Relaxed structures from a DFT study of the aqueous cleavage of the Si-N bond of Si(NH2)(OH)2-NH2 (a cluster model of silicon nitride) by F⁻; 3 further explicit waters

They can include metastable forms and fragments. Learned potentials proposed many of the starting structures.

The reactants' complex (1 F, 12 H, 2 N, 5 O and 1 Si atoms, charge -1, singlet), relaxed in B3LYP-D4 in a continuum of water:
21
pbc="F F F"
N 0.731 -1.302 2.97
Si 0.31 -0.5 1.519
O -0.581 -1.588 0.68
O 1.656 -0.015 0.699
N -0.62 0.938 1.786
F -1.556 -0.939 -1.59
O 0.566 -0.922 -3.049
O -1.501 1.609 -0.869
O 1.195 1.364 -1.612
H 1.2 -0.774 3.705
H 1.114 -2.245 2.923
H -0.956 -1.337 -0.219
H 0.306 -0.797 -3.973
H -0.104 1.763 2.095
H -1.46 0.846 2.359
H -0.294 -0.967 -2.534
H 1.528 0.501 -0.14
H -1.267 1.469 0.083
H -1.616 0.681 -1.204
H 0.266 1.617 -1.403
H 1.082 0.598 -2.224

The products' complex (1 F, 12 H, 2 N, 5 O and 1 Si atoms, charge -1, singlet), relaxed in B3LYP-D4 in a continuum of water:
21
pbc="F F F"
N -1.436 -1.153 -0.57
Si -0.088 -1.705 0.371
O 1.181 -1.908 -0.644
O 0.128 -0.794 1.648
N 2.039 0.334 -1.873
F -0.374 -3.255 0.841
O -2.055 0.447 2.548
O 0.97 1.668 1.175
O -0.866 1.65 -0.983
H -1.62 -1.644 -1.445
H -2.319 -1.032 -0.072
H 1.532 -1.075 -1.112
H 0.684 0.727 1.39
H 2.768 0.828 -1.354
H 2.385 0.213 -2.827
H -1.086 0.688 -0.912
H 1.231 0.962 -1.919
H -2.259 1.088 1.852
H 0.656 2.201 1.92
H -1.24 -0.031 2.213
H -0.231 1.79 -0.247

An intermediate (1 F, 12 H, 2 N, 5 O and 1 Si atoms, charge -1, singlet), relaxed in B3LYP-D4 in a continuum of water:
21
pbc="F F F"
N -0.281 -1.122 1.034
Si 0.915 0.178 1.025
O 2.296 0.069 2.011
O 1.75 -0.636 -0.308
N 0.647 1.65 0.098
F 0.035 0.939 2.361
O -1.955 1.812 -0.985
O -2.128 -0.988 -0.991
O 0.255 -1.104 -2.551
H -0.808 -1.217 1.9
H 0.086 -2.036 0.771
H 2.158 0.484 2.874
H 2.591 -0.221 -0.542
H 0.573 2.512 0.636
H 1.248 1.803 -0.71
H -1.034 1.752 -0.609
H -2.222 0.872 -1.047
H -1.496 -1.035 -0.202
H -2.805 -1.661 -0.831
H -0.647 -1.128 -2.174
H 0.825 -0.924 -1.76

An intermediate (1 F, 12 H, 2 N, 5 O and 1 Si atoms, charge -1, singlet), relaxed in B3LYP-D4 in a continuum of water:
21
pbc="F F F"
N 0.595 -1.509 0.775
Si 0.855 -0.386 -0.526
O 1.846 -0.698 -1.849
O 0.304 1.16 -0.376
N 2.545 0.206 0.366
F -0.541 -0.994 -1.354
O -2.141 1.566 0.358
O -1.44 -0.061 2.353
O -2.973 0.344 -1.807
H 3.265 -0.521 0.413
H 0.011 -2.32 0.585
H 1.365 -1.065 -2.605
H 1.349 -1.764 1.409
H 2.379 0.53 1.324
H 2.956 0.996 -0.139
H -2.283 2.51 0.516
H -2.745 0.89 -0.989
H -0.729 -0.565 1.896
H -1.745 0.596 1.658
H -2.194 -0.236 -1.871
H -0.679 1.323 -0.135

An intermediate (1 F, 12 H, 2 N, 5 O and 1 Si atoms, charge -1, singlet), relaxed in B3LYP-D4 in a continuum of water:
21
pbc="F F F"
N -1.245 -0.535 -1.369
Si 0.305 -0.716 -0.559
O 1.629 -1.336 -1.417
O 0.558 -0.065 0.893
N 0.855 1.063 -1.452
F -0.158 -2.302 -0.018
O -3.029 0.475 0.61
O 2.503 1.578 1.341
O -1.242 -0.066 2.711
H -1.322 0.087 -2.171
H -1.734 -1.404 -1.578
H 1.734 -2.289 -1.283
H 1.746 0.915 1.166
H 0.211 1.82 -1.207
H 1.775 1.347 -1.106
H -1.333 -0.969 3.045
H 0.914 1.033 -2.474
H -2.425 0.153 -0.112
H 3.269 1.03 1.562
H -2.508 0.298 1.425
H -0.505 -0.114 1.993
